Relaxed point defects in SrAlSi5O2N7 (P1)

Each is one defect in a periodic cell, named by the atoms that it adds and removes. Nearby atoms may have rearranged, and its site needn't be the most stable one. Unless it was free, the lattice is the bulk crystal's, which may come from another functional.

One interstitial H atom (Al4HN28O8Si20Sr4, charge +1), loosely relaxed in r2SCAN:
65
Lattice="4.9317 5.3836 -6.2867 0.0821 -7.2836 -6.3237 -7.2868 -0.9736 -6.3112" pbc="T T T"
N -1.273 -1.858 -16.151
Si -2.911 -1.499 -15.564
N -3.711 -3.051 -15.48
Si -2.938 -4.431 -14.78
N -1.231 -4.212 -14.595
N -2.966 -0.749 -14.052
Si -5.316 -5.474 -13.567
Si -2.889 0.871 -13.54
H 2.193 -1.333 -13.356
N -3.725 -4.846 -13.344
N -1.3 1.532 -13.314
Sr -7.026 -8.139 -12.502
Sr -0.375 -1.754 -12.397
N -6.098 -5.421 -12.027
N -1.189 -5.369 -12.01
N -3.677 0.93 -12.008
N 1.215 0.881 -12.014
Al -2.906 -4.769 -11.722
Al -0.475 1.539 -11.68
O -3.059 -3.107 -11.113
O 1.759 -3.095 -11.102
O -0.627 3.172 -11.021
N -3.709 -6.044 -10.615
N -1.285 0.217 -10.645
N 3.619 0.262 -10.609
Si -5.399 -5.853 -10.539
Si -2.965 0.478 -10.527
Si 1.939 0.471 -10.517
N -3.785 -0.897 -9.836
N 1.11 -0.877 -9.802
Si -2.957 -2.385 -9.632
Si 1.928 -2.381 -9.617
O 1.491 1.713 -9.569
Si -0.53 3.941 -9.563
O -5.847 -4.663 -9.53
O -0.966 -4.677 -9.499
O -3.374 1.693 -9.535
Si -2.947 -6.907 -9.358
Si -5.42 -0.538 -9.266
Si -0.53 -0.53 -9.257
N -6.21 -2.099 -9.189
N -1.301 -2.104 -9.208
N 1.12 4.241 -9.133
Si -5.459 -3.481 -8.488
Si -0.544 -3.481 -8.483
Si 1.887 2.835 -8.466
N -3.74 -3.317 -8.36
N 1.16 -3.299 -8.335
N 3.592 3.042 -8.313
N -3.08 -6.089 -7.82
N -5.509 0.203 -7.765
N -0.679 0.237 -7.779
Si -2.941 -4.423 -7.24
Si -0.51 1.828 -7.233
N -1.351 -3.837 -7.03
N 1.105 2.4 -7.035
Sr -2.381 -0.767 -6.266
Sr 2.45 -0.701 -6.265
Al -0.516 -3.825 -5.4
Al 1.899 2.533 -5.393
O -0.704 -2.177 -4.777
N 1.113 1.233 -4.301
Si -0.564 1.446 -4.209
N -1.397 0.054 -3.547
Si -0.566 -1.441 -3.314

One interstitial H atom (Al4HN28O8Si20Sr4, charge -1), loosely relaxed in r2SCAN:
65
Lattice="4.9317 5.3836 -6.2867 0.0821 -7.2836 -6.3237 -7.2868 -0.9736 -6.3112" pbc="T T T"
N -1.278 -1.788 -15.998
Si -0.537 -3.316 -15.756
Si -2.946 -1.477 -15.517
N -3.722 -3.045 -15.432
Si -2.949 -4.412 -14.704
N -1.272 -4.126 -14.403
N -3.084 -0.721 -14.019
Si -5.351 -5.435 -13.526
Si -2.913 0.876 -13.497
N -3.775 -4.796 -13.283
N -1.309 1.485 -13.303
Sr 0.032 -1.556 -12.473
N -6.125 -5.469 -11.99
N -1.217 -5.42 -11.955
N 1.226 0.861 -11.994
N -3.672 0.988 -11.953
Al -2.921 -4.791 -11.677
Al -0.387 1.74 -11.703
O -3.083 -3.128 -11.079
O 1.724 -3.157 -10.98
N -1.244 0.251 -10.664
O -1.047 3.072 -10.716
N -3.724 -6.082 -10.603
Si -5.402 -5.852 -10.494
N 3.604 0.29 -10.55
Si -2.912 0.515 -10.499
Si 1.927 0.482 -10.501
N -3.777 -0.89 -9.847
N 1.11 -0.864 -9.771
O -5.845 -4.586 -9.567
Si -2.959 -2.391 -9.61
O 1.475 1.73 -9.554
O -0.866 -4.655 -9.476
Si 1.914 -2.363 -9.548
O -3.32 1.669 -9.428
Si -2.978 -6.882 -9.254
Si -5.408 -0.518 -9.277
Si -0.547 -0.499 -9.265
N -1.314 -2.083 -9.178
N -6.223 -2.065 -9.074
N 1.07 4.231 -9.127
Si -5.431 -3.479 -8.448
Si -0.555 -3.445 -8.438
N -3.718 -3.347 -8.37
Si 1.857 2.85 -8.442
N 3.57 3.053 -8.274
N 1.137 -3.204 -8.226
N -5.544 0.314 -7.85
N -3.083 -6.115 -7.774
N -0.712 0.274 -7.784
Si -2.932 -4.519 -7.245
Si -0.54 1.84 -7.172
N -1.369 -3.817 -7.002
N 1.091 2.406 -7.002
Sr -6.958 -1.022 -6.355
H -4.584 -2.03 -6.217
Sr -2.432 -0.857 -6.231
Sr 2.487 -0.76 -6.209
Al -0.531 -3.848 -5.374
Al 1.883 2.516 -5.36
O -0.662 -2.183 -4.729
N 1.097 1.157 -4.345
Si -0.576 1.416 -4.17
N -1.413 0.049 -3.488
Si -0.572 -1.433 -3.264

One interstitial H atom (Al4HN28O8Si20Sr4, atomic moments summing to 0.3 μB), loosely relaxed in r2SCAN:
65
Lattice="4.9317 5.3836 -6.2867 0.0821 -7.2836 -6.3237 -7.2868 -0.9736 -6.3112" pbc="T T T"
N -1.28 -1.857 -16.14
Si -2.92 -1.496 -15.555
N -3.718 -3.057 -15.491
Si -2.94 -4.432 -14.787
N -1.236 -4.214 -14.595
N -2.993 -0.766 -14.043
Si -5.33 -5.463 -13.558
Si -2.897 0.855 -13.549
N -3.73 -4.845 -13.351
H 2.38 -1.273 -13.444
N -1.308 1.517 -13.319
Sr -7.105 -8.122 -12.485
Sr 0.028 -1.752 -12.419
N -6.108 -5.421 -12.02
N -1.195 -5.373 -12.01
N -3.683 0.92 -12.013
N 1.215 0.892 -12.014
Al -2.914 -4.778 -11.728
Al -0.484 1.534 -11.685
O -3.108 -3.142 -11.075
O 1.62 -3.212 -10.96
O -0.647 3.158 -11.008
N -3.719 -6.087 -10.669
N -1.285 0.209 -10.654
N 3.623 0.31 -10.568
Si -5.4 -5.864 -10.543
Si -2.963 0.472 -10.539
Si 1.941 0.48 -10.517
N -3.79 -0.893 -9.84
N 1.11 -0.873 -9.799
Si -2.966 -2.38 -9.623
Si 1.908 -2.384 -9.577
O 1.458 1.718 -9.571
Si -0.534 3.94 -9.562
O -5.813 -4.657 -9.537
O -0.91 -4.67 -9.498
O -3.358 1.687 -9.54
Si -2.959 -6.891 -9.365
Si -5.432 -0.539 -9.276
Si -0.538 -0.53 -9.265
N -6.219 -2.101 -9.184
N -1.311 -2.103 -9.202
N 1.116 4.244 -9.135
Si -5.462 -3.476 -8.481
Si -0.547 -3.47 -8.466
Si 1.886 2.838 -8.468
N 3.596 2.985 -8.362
N -3.753 -3.26 -8.325
N 1.144 -3.239 -8.252
N -3.107 -6.031 -7.881
N -5.532 0.235 -7.798
N -0.701 0.24 -7.789
Si -2.955 -4.417 -7.253
Si -0.518 1.827 -7.236
N -1.368 -3.825 -7.025
N 1.098 2.394 -7.039
Sr -2.388 -0.775 -6.266
Sr 2.473 -0.714 -6.233
Al -0.523 -3.817 -5.398
Al 1.896 2.523 -5.398
O -0.688 -2.156 -4.798
N 1.108 1.18 -4.342
Si -0.561 1.438 -4.214
N -1.409 0.053 -3.555
Si -0.575 -1.442 -3.316

Co in place of one Al atom (Al3CoN28O8Si20Sr4, atomic moments summing to 3.6 μB), loosely relaxed in r2SCAN:
64
Lattice="4.9317 5.3836 -6.2867 0.0821 -7.2836 -6.3237 -7.2868 -0.9736 -6.3112" pbc="T T T"
N -1.304 -1.895 -16.112
Si -2.931 -1.524 -15.531
N -3.733 -3.074 -15.41
Si -2.942 -4.461 -14.757
N -1.24 -4.271 -14.577
N -3.028 -0.76 -14.046
Si -5.368 -5.511 -13.529
Si -2.904 0.835 -13.505
N -3.754 -4.909 -13.337
N -1.313 1.471 -13.293
Sr 0.074 -1.73 -12.509
Sr 4.985 -1.737 -12.467
N -6.124 -5.439 -11.986
N -3.69 0.871 -11.97
N 1.21 0.894 -11.966
Co -2.921 -4.785 -11.655
Al -0.495 1.517 -11.66
O 1.794 -3.159 -11.035
O -3.172 -3.033 -11.049
O -0.686 3.152 -11.008
N -3.732 -6.229 -10.638
N -1.292 0.206 -10.601
N 3.601 0.213 -10.587
Si -5.395 -5.913 -10.521
Si 1.922 0.445 -10.486
Si -2.968 0.45 -10.486
N 1.092 -0.925 -9.8
N -3.792 -0.879 -9.73
Si 1.915 -2.417 -9.565
O -5.787 -4.705 -9.507
O -0.946 -4.661 -9.526
Si -2.987 -2.385 -9.55
O 1.492 1.648 -9.482
O -3.392 1.694 -9.532
Si -0.549 3.903 -9.546
Si -2.972 -6.923 -9.238
N -6.22 -2.148 -9.16
Si -5.446 -0.577 -9.212
Si -0.546 -0.574 -9.236
N -1.329 -2.126 -9.139
N 1.094 4.189 -9.094
Si -5.45 -3.523 -8.45
Si -0.572 -3.51 -8.445
Si 1.868 2.809 -8.413
N -3.749 -3.306 -8.273
N 1.135 -3.316 -8.284
N 3.572 3.022 -8.252
N -3.114 -6.13 -7.77
N -0.674 0.186 -7.751
N -5.585 0.17 -7.716
Si -2.952 -4.537 -7.224
Si -0.516 1.775 -7.216
N -1.35 -3.934 -7.007
N 1.078 2.394 -6.975
Sr 2.492 -0.755 -6.209
Sr -2.467 -0.725 -6.194
N -1.274 1.801 -5.667
Al -0.548 -3.854 -5.369
Al 1.893 2.475 -5.341
O -0.757 -2.219 -4.718
N 1.1 1.181 -4.261
Si -0.581 1.397 -4.162
N -1.407 0.031 -3.468
Si -0.59 -1.469 -3.26

Co in place of one Al atom (Al3CoN28O8Si20Sr4, charge +2, atomic moments summing to 3.7 μB), loosely relaxed in r2SCAN:
64
Lattice="4.9317 5.3836 -6.2867 0.0821 -7.2836 -6.3237 -7.2868 -0.9736 -6.3112" pbc="T T T"
N -1.298 -1.875 -16.083
Si -2.935 -1.519 -15.52
N -3.738 -3.07 -15.376
Si -2.934 -4.463 -14.775
N -2.982 -0.756 -14.02
Si -5.384 -5.521 -13.532
Si -2.908 0.855 -13.506
N -3.751 -4.929 -13.337
N -1.319 1.501 -13.281
Sr 4.986 -1.865 -12.534
Sr 0.062 -1.751 -12.528
N -6.122 -5.458 -11.984
N -3.69 0.904 -11.971
N 1.214 0.911 -11.96
Co -2.933 -4.866 -11.699
Al -0.491 1.531 -11.641
O -3.181 -3.102 -11.057
O 1.796 -3.143 -11.027
O -0.681 3.177 -11.013
N -3.727 -6.11 -10.562
N -1.293 0.226 -10.588
N 3.598 0.218 -10.568
Si -5.423 -5.885 -10.494
Si -2.968 0.451 -10.492
Si 1.922 0.454 -10.475
N -3.801 -0.896 -9.773
N 1.093 -0.913 -9.778
Si -2.993 -2.409 -9.583
Si 1.911 -2.412 -9.558
O -5.811 -4.668 -9.502
O -0.943 -4.658 -9.504
O -3.413 1.674 -9.515
O 1.483 1.668 -9.484
Si -0.546 3.913 -9.548
Si -2.949 -6.916 -9.219
Si -5.448 -0.575 -9.24
Si -0.543 -0.557 -9.238
N -6.236 -2.127 -9.137
N -1.348 -2.106 -9.118
N 1.091 4.217 -9.089
Si -5.45 -3.496 -8.439
Si -0.571 -3.494 -8.439
Si 1.87 2.827 -8.418
N -3.748 -3.278 -8.258
N 1.137 -3.312 -8.268
N -1.323 3.007 -8.266
N 3.572 3.031 -8.258
N -3.083 -6.114 -7.759
N -5.529 0.16 -7.725
N -0.64 0.182 -7.722
Si -2.954 -4.522 -7.217
Si -0.511 1.788 -7.23
N -1.374 -3.854 -6.989
N 1.071 2.418 -6.977
Sr -2.414 -1.129 -6.411
Sr 2.439 -0.794 -6.215
N -1.281 1.857 -5.662
Al -0.546 -3.871 -5.354
Al 1.887 2.496 -5.337
O -0.73 -2.222 -4.727
N 1.09 1.19 -4.273
Si -0.584 1.399 -4.143
N -1.407 0.038 -3.467
Si -0.595 -1.469 -3.274

Co in place of one Al atom (Al3CoN28O8Si20Sr4, charge -2, atomic moments summing to 2 μB), loosely relaxed in r2SCAN:
64
Lattice="4.9317 5.3836 -6.2867 0.0821 -7.2836 -6.3237 -7.2868 -0.9736 -6.3112" pbc="T T T"
N -1.31 -1.926 -16.157
Si -2.91 -1.552 -15.542
N -3.763 -3.061 -15.256
Si -2.93 -4.505 -14.722
N -1.22 -4.234 -14.557
N -2.977 -0.735 -14.095
Si -5.382 -5.577 -13.529
N -3.712 -5.292 -13.485
Si -2.899 0.829 -13.5
N -1.324 1.5 -13.282
Sr 0.065 -1.921 -12.559
Sr 4.88 -1.778 -12.406
N -6.116 -5.417 -11.976
N -3.707 0.741 -11.977
N 1.211 0.851 -11.957
Co -3 -4.465 -11.706
Al -0.488 1.474 -11.663
O 1.869 -3.189 -11.002
O -3.239 -2.727 -10.996
O -0.657 3.103 -10.999
N -3.729 -6.244 -10.651
N -1.288 0.148 -10.619
N 3.603 0.136 -10.619
Si -5.35 -5.908 -10.535
Si 1.931 0.4 -10.489
Si -2.957 0.461 -10.466
N 1.098 -0.961 -9.796
O -3.22 1.901 -9.768
O -0.924 -4.631 -9.554
Si -0.537 3.888 -9.557
O -5.782 -4.762 -9.454
Si 1.928 -2.441 -9.524
Si -3.007 -2.281 -9.459
O 1.585 1.608 -9.457
N -3.754 -0.711 -9.445
Si -2.981 -6.921 -9.285
N -6.192 -2.177 -9.209
Si -5.497 -0.569 -9.178
Si -0.532 -0.58 -9.227
N 1.106 4.17 -9.112
N -1.337 -2.108 -9.05
Si -5.449 -3.535 -8.453
Si -0.583 -3.527 -8.43
Si 1.896 2.818 -8.417
N -3.754 -3.311 -8.251
N 1.128 -3.328 -8.258
N 3.592 3.05 -8.222
N -3.154 -6.16 -7.781
N -0.608 0.255 -7.797
N -5.828 0.127 -7.694
Si -2.963 -4.573 -7.222
Si -0.483 1.818 -7.186
N -1.346 -4.026 -7.011
N 1.11 2.468 -6.968
Sr 2.531 -0.911 -6.379
Sr -2.73 -0.251 -6.335
N -1.249 1.808 -5.696
Al -0.553 -3.879 -5.376
Al 1.91 2.426 -5.331
O -0.759 -2.285 -4.671
N 1.095 1.189 -4.236
Si -0.612 1.411 -4.212
N -1.388 0.042 -3.445
Si -0.584 -1.464 -3.273

Co in place of one Al atom (Al3CoN28O8Si20Sr4, charge -4, atomic moments summing to 2 μB), loosely relaxed in r2SCAN:
64
Lattice="4.9317 5.3836 -6.2867 0.0821 -7.2836 -6.3237 -7.2868 -0.9736 -6.3112" pbc="T T T"
N -1.318 -1.898 -16.084
Si -2.949 -1.544 -15.583
N -3.738 -3.108 -15.379
Si -2.957 -4.517 -14.704
N -3.183 -0.653 -14.215
Si -5.329 -5.51 -13.506
Si -2.953 0.835 -13.494
N -3.745 -4.926 -13.287
N -1.36 1.405 -13.261
Sr -4.524 -2.107 -12.688
Sr -0.015 -1.753 -12.382
N -6.146 -5.527 -11.983
N 1.185 0.795 -11.907
N -3.688 0.902 -11.947
O -2.292 -1.962 -11.783
Al -0.489 1.513 -11.661
Co -2.961 -4.485 -11.333
O 1.767 -3.233 -10.964
O -0.667 3.171 -11.02
N 3.588 0.103 -10.681
N -3.756 -6.331 -10.623
Si -5.349 -5.887 -10.502
N -1.261 0.307 -10.505
Si -2.959 0.398 -10.491
Si 1.929 0.394 -10.461
Si -2.819 -2.501 -10.237
N -3.749 -0.967 -9.799
N 1.115 -0.942 -9.725
Si 1.898 -2.455 -9.516
O -3.41 1.628 -9.485
O 1.605 1.641 -9.474
Si -0.564 3.902 -9.53
O -0.854 -4.766 -9.44
O -5.783 -4.73 -9.445
N -1.277 -2.172 -9.256
Si -2.993 -6.942 -9.232
Si -5.371 -0.656 -9.237
Si -0.563 -0.6 -9.21
N -6.233 -2.164 -9.051
N 1.068 4.159 -9.044
Si -5.395 -3.541 -8.374
Si -0.622 -3.516 -8.447
Si 1.866 2.805 -8.376
N -1.33 2.971 -8.266
N 1.113 -3.325 -8.229
N 3.549 3.091 -8.171
N -3.807 -3.26 -8.011
N -3.101 -6.145 -7.754
N -5.483 0.156 -7.733
N -0.711 0.175 -7.738
Si -3.008 -4.522 -7.199
Si -0.533 1.753 -7.15
N -1.357 -3.974 -6.996
N 1.076 2.367 -6.958
Sr -2.918 -0.274 -6.454
Sr 0.04 -7.095 -6.308
N -1.281 1.787 -5.645
Al -0.554 -3.896 -5.378
Al 1.868 2.39 -5.312
O -0.688 -2.335 -4.602
N 1.09 1.114 -4.228
Si -0.608 1.341 -4.186
N -1.41 -0.01 -3.428
Si -0.581 -1.486 -3.215

Co in place of one Al atom (Al3CoN28O8Si20Sr4, charge -3, atomic moments summing to 1.2 μB), loosely relaxed in r2SCAN:
64
Lattice="4.9317 5.3836 -6.2867 0.0821 -7.2836 -6.3237 -7.2868 -0.9736 -6.3112" pbc="T T T"
N -1.297 -1.882 -16.13
Si -2.928 -1.544 -15.567
N -3.723 -3.113 -15.426
Si -2.948 -4.504 -14.708
N -1.243 -4.247 -14.581
N -3.068 -0.735 -14.116
N 1.793 -0.798 -14.016
Si -5.31 -5.496 -13.511
Si -2.924 0.83 -13.51
N -3.74 -4.88 -13.282
N -1.326 1.433 -13.289
Sr -4.477 -2.164 -12.575
Sr -0.125 -1.874 -12.398
N -6.138 -5.488 -11.994
N -3.672 0.907 -11.961
N 1.195 0.872 -11.937
Al -0.512 1.488 -11.663
O -2.316 -2.506 -11.536
Co -2.914 -4.39 -11.254
O 1.776 -3.225 -10.985
O -0.736 3.127 -11.008
N -3.717 -6.164 -10.59
N -1.288 0.177 -10.602
N 3.585 0.162 -10.622
Si -5.354 -5.858 -10.515
Si -2.973 0.373 -10.5
Si 1.908 0.407 -10.479
Si -2.93 -2.586 -9.857
N -3.8 -1.01 -9.853
N 1.087 -0.955 -9.773
Si -0.564 3.909 -9.559
O -5.86 -4.703 -9.483
O -0.891 -4.687 -9.51
Si 1.905 -2.448 -9.543
O 1.537 1.613 -9.458
O -3.353 1.574 -9.446
Si -2.989 -6.913 -9.236
Si -5.401 -0.625 -9.238
Si -0.577 -0.61 -9.216
N 1.094 4.169 -9.154
N -1.341 -2.153 -9.082
N -6.239 -2.145 -9.082
Si -5.422 -3.531 -8.427
Si -0.592 -3.526 -8.419
Si 1.865 2.817 -8.423
N -3.753 -3.303 -8.202
N 1.129 -3.325 -8.249
N 3.561 3.04 -8.236
N -0.708 0.249 -7.797
N -5.465 0.164 -7.726
Si -2.99 -4.564 -7.215
Si -0.515 1.806 -7.179
N -1.337 -4.059 -7
N 1.08 2.45 -6.98
Sr -2.832 -0.181 -6.361
Sr 0.043 -7.046 -6.269
N -1.263 1.792 -5.674
Al -0.556 -3.874 -5.371
Al 1.881 2.415 -5.342
O -0.706 -2.273 -4.668
N 1.095 1.163 -4.229
Si -0.602 1.378 -4.204
N -1.402 0.029 -3.429
Si -0.589 -1.468 -3.251

Co in place of one Al atom (Al3CoN28O8Si20Sr4, charge -1, atomic moments summing to 2.8 μB), loosely relaxed in r2SCAN:
64
Lattice="4.9317 5.3836 -6.2867 0.0821 -7.2836 -6.3237 -7.2868 -0.9736 -6.3112" pbc="T T T"
N -1.315 -1.916 -16.134
Si -2.926 -1.539 -15.536
N -3.751 -3.066 -15.332
Si -2.938 -4.488 -14.743
N -1.233 -4.252 -14.565
N -3.011 -0.754 -14.067
Si -5.361 -5.536 -13.52
Si -2.903 0.828 -13.51
N -3.712 -5.102 -13.394
N -1.321 1.483 -13.286
Sr 0.079 -1.788 -12.499
Sr 4.923 -1.713 -12.458
N -6.112 -5.421 -11.972
N -3.703 0.794 -11.981
N 1.206 0.868 -11.966
Al -0.493 1.501 -11.663
Co -2.924 -4.703 -11.619
O 1.829 -3.172 -11.02
O -3.215 -2.9 -11.042
O -0.679 3.132 -11.005
N -3.743 -6.218 -10.602
N -1.287 0.173 -10.618
N 3.603 0.176 -10.608
Si -5.387 -5.914 -10.509
Si -2.96 0.448 -10.484
Si 1.928 0.425 -10.491
N 1.096 -0.943 -9.802
O -3.323 1.8 -9.667
N -3.763 -0.804 -9.583
O -5.82 -4.736 -9.472
O -0.922 -4.654 -9.54
Si -2.995 -2.35 -9.523
Si 1.922 -2.43 -9.543
O 1.53 1.63 -9.479
Si -0.547 3.895 -9.549
Si -2.975 -6.926 -9.244
N -6.203 -2.165 -9.185
Si -5.467 -0.578 -9.192
Si -0.541 -0.579 -9.234
N -1.329 -2.126 -9.105
N 1.099 4.175 -9.107
Si -5.452 -3.533 -8.45
Si -0.571 -3.525 -8.437
Si 1.885 2.81 -8.421
N -3.75 -3.327 -8.275
N 1.137 -3.318 -8.265
N 3.584 3.032 -8.246
N -0.645 0.221 -7.777
N -3.113 -6.163 -7.749
N -5.685 0.149 -7.699
Si -2.952 -4.562 -7.224
Si -0.497 1.8 -7.199
N -1.341 -3.992 -7.01
N 1.104 2.417 -6.978
Sr 2.484 -0.782 -6.292
Sr -2.669 -0.389 -6.331
N -1.24 1.811 -5.677
Al -0.548 -3.855 -5.372
Al 1.901 2.453 -5.336
O -0.757 -2.239 -4.707
N 1.11 1.172 -4.254
Si -0.586 1.394 -4.189
N -1.398 0.037 -3.451
Si -0.586 -1.466 -3.273

Co in place of one Al atom (Al3CoN28O8Si20Sr4, charge +1, atomic moments summing to 4.4 μB), loosely relaxed in r2SCAN:
64
Lattice="4.9317 5.3836 -6.2867 0.0821 -7.2836 -6.3237 -7.2868 -0.9736 -6.3112" pbc="T T T"
Sr -2.292 -2.798 -18.802
N -1.301 -1.884 -16.097
Si -2.934 -1.517 -15.514
N -3.735 -3.074 -15.383
Si -2.935 -4.462 -14.774
N -1.241 -4.265 -14.579
N -3.024 -0.75 -14.031
Si -5.393 -5.528 -13.534
Si -2.904 0.85 -13.503
N -3.755 -4.928 -13.336
N -1.318 1.501 -13.284
Sr 0.066 -1.72 -12.508
N -6.123 -5.454 -11.984
N -3.686 0.902 -11.966
N 1.211 0.903 -11.959
Co -2.929 -4.861 -11.697
Al -0.497 1.521 -11.652
O -3.135 -3.087 -11.063
O 1.794 -3.144 -11.023
O -0.693 3.158 -11.003
N -3.731 -6.118 -10.573
N -1.292 0.215 -10.587
N 3.597 0.208 -10.575
Si -5.429 -5.889 -10.497
Si -2.97 0.448 -10.491
Si 1.92 0.449 -10.475
N -3.8 -0.902 -9.774
N 1.088 -0.916 -9.781
Si -2.987 -2.406 -9.576
Si 1.911 -2.408 -9.555
O -5.822 -4.681 -9.5
O -0.945 -4.653 -9.519
O -3.408 1.666 -9.502
O 1.485 1.657 -9.476
Si -0.549 3.913 -9.548
Si -2.953 -6.922 -9.225
N -6.227 -2.137 -9.166
Si -5.444 -0.58 -9.236
Si -0.545 -0.56 -9.226
N -1.344 -2.109 -9.11
N 1.098 4.206 -9.119
Si -5.458 -3.504 -8.442
Si -0.573 -3.498 -8.439
Si 1.871 2.826 -8.419
N -3.752 -3.299 -8.275
N 1.136 -3.315 -8.272
N 3.572 3.036 -8.257
N -3.106 -6.119 -7.769
N -5.57 0.161 -7.731
N -0.664 0.196 -7.727
Si -2.959 -4.529 -7.218
Si -0.503 1.792 -7.231
N -1.368 -3.888 -6.996
N 1.07 2.439 -6.975
Sr -2.383 -1.058 -6.363
Sr 2.499 -0.742 -6.187
N -1.281 1.838 -5.666
Al -0.549 -3.876 -5.361
Al 1.897 2.498 -5.343
O -0.749 -2.232 -4.723
N 1.096 1.194 -4.275
Si -0.578 1.4 -4.147
N -1.408 0.034 -3.484
Si -0.589 -1.47 -3.271

One interstitial Cl atom (Al4ClN28O8Si20Sr4, charge -1), relaxed in r2SCAN:
65
Lattice="4.9317 5.3836 -6.2867 0.0821 -7.2836 -6.3237 -7.2868 -0.9736 -6.3112" pbc="T T T"
N -1.294 -1.877 -16.164
Si -2.924 -1.503 -15.598
N -3.741 -3.045 -15.396
Si -2.948 -4.429 -14.736
N -1.274 -4.083 -14.489
N -2.943 -0.633 -14.173
Si -5.33 -5.536 -13.558
Si -2.899 0.917 -13.518
N -3.747 -4.862 -13.308
N -1.31 1.55 -13.315
Sr -4.275 -1.759 -12.474
Sr 0.143 -1.794 -12.549
N -6.134 -5.494 -12.029
N -3.687 0.865 -11.983
N 1.216 0.911 -11.972
Al -2.904 -4.856 -11.679
Al -0.5 1.496 -11.688
O 1.862 -3.119 -11.093
O -2.993 -3.216 -10.993
O -0.736 3.081 -10.933
N -1.309 0.092 -10.761
N 3.601 0.144 -10.68
N -3.724 -6.148 -10.645
Si -5.398 -5.895 -10.556
Si -2.952 0.447 -10.502
Si 1.941 0.444 -10.499
N -3.785 -0.935 -9.821
N 1.077 -0.922 -9.812
O -5.778 -4.674 -9.552
O -1.013 -4.64 -9.569
Si 1.919 -2.418 -9.588
Si -2.942 -2.421 -9.543
O -3.302 1.703 -9.531
Si -0.565 3.933 -9.536
O 1.585 1.63 -9.449
Si -2.977 -6.899 -9.273
Si -0.571 -0.537 -9.305
N -6.251 -2.14 -9.204
Si -5.439 -0.585 -9.245
N -1.315 -2.104 -9.078
N 1.09 4.206 -9.13
Si -5.456 -3.495 -8.485
Si -0.544 -3.533 -8.465
N 1.172 -3.471 -8.428
Si 1.862 2.837 -8.406
N -3.752 -3.297 -8.28
N 3.535 3.157 -8.118
N -0.942 0.456 -8.038
N -3.142 -6.122 -7.796
N -5.484 0.119 -7.717
Si -2.951 -4.541 -7.233
Si -0.574 1.861 -7.241
N -1.34 -3.973 -7.036
N 1.033 2.438 -6.985
Cl 0.474 -1.404 -6.365
Sr -2.304 -0.783 -6.319
Sr 0.064 -7.106 -6.203
N -1.294 1.794 -5.681
Al -0.54 -3.823 -5.393
Al 1.892 2.483 -5.368
O -1.083 -2.427 -4.452
N 1.107 1.269 -4.215
Si -0.576 1.413 -4.183
N -1.403 0.057 -3.474
Si -0.648 -1.463 -3.219

One interstitial Cl atom (Al4ClN28O8Si20Sr4, charge +1), loosely relaxed in r2SCAN:
65
Lattice="4.9317 5.3836 -6.2867 0.0821 -7.2836 -6.3237 -7.2868 -0.9736 -6.3112" pbc="T T T"
N -1.267 -1.865 -16.037
Si -2.921 -1.535 -15.538
N -3.726 -3.082 -15.394
Si -2.941 -4.462 -14.72
N -1.253 -4.226 -14.498
N -3.083 -0.733 -14.076
Si -5.358 -5.353 -13.48
Si -2.909 0.832 -13.479
N -3.746 -4.863 -13.277
N -1.287 1.371 -13.28
Sr 4.159 -1.53 -12.801
Sr -0.071 -1.708 -12.54
N -6.107 -5.402 -11.968
N -3.689 0.861 -11.939
N 1.206 0.913 -11.937
Al -2.918 -4.799 -11.639
Al -0.517 1.491 -11.63
O 1.835 -3.12 -11.054
O -3.074 -3.132 -11.043
O -0.664 3.04 -10.855
N -1.302 0.159 -10.585
N 3.6 0.166 -10.616
N -3.715 -6.064 -10.536
Si -5.404 -5.891 -10.48
Si -2.967 0.437 -10.46
Si 1.928 0.456 -10.463
N 1.094 -0.913 -9.776
N -3.803 -0.931 -9.748
Si -2.974 -2.433 -9.552
Si 1.934 -2.391 -9.578
O -5.887 -4.652 -9.537
O -0.954 -4.645 -9.496
Si -0.556 3.911 -9.493
O -3.388 1.638 -9.445
O 1.585 1.659 -9.441
Si -5.444 -0.625 -9.325
Si -2.986 -6.889 -9.211
Si -0.538 -0.562 -9.205
N -6.227 -2.134 -9.1
N -1.348 -2.109 -9.059
N 1.101 4.221 -9.081
Si -5.462 -3.549 -8.427
Si -0.579 -3.497 -8.415
Si 1.869 2.843 -8.381
N -3.749 -3.376 -8.303
N 1.135 -3.301 -8.297
N 3.571 3.097 -8.161
N -5.65 0.286 -7.827
N -3.039 -6.165 -7.679
N -0.62 0.225 -7.731
Si -2.97 -4.528 -7.189
Si -0.518 1.814 -7.169
N -1.333 -3.972 -6.971
N 1.068 2.445 -6.948
Cl -5.246 -0.834 -6.521
Sr 2.519 -0.789 -6.313
Sr -2.212 -0.807 -6.135
N -1.311 1.816 -5.634
Al -0.534 -3.855 -5.317
Al 1.908 2.501 -5.341
O -0.751 -2.229 -4.651
N 1.085 1.223 -4.252
Si -0.599 1.42 -4.15
N -1.391 0.058 -3.395
Si -0.593 -1.46 -3.203
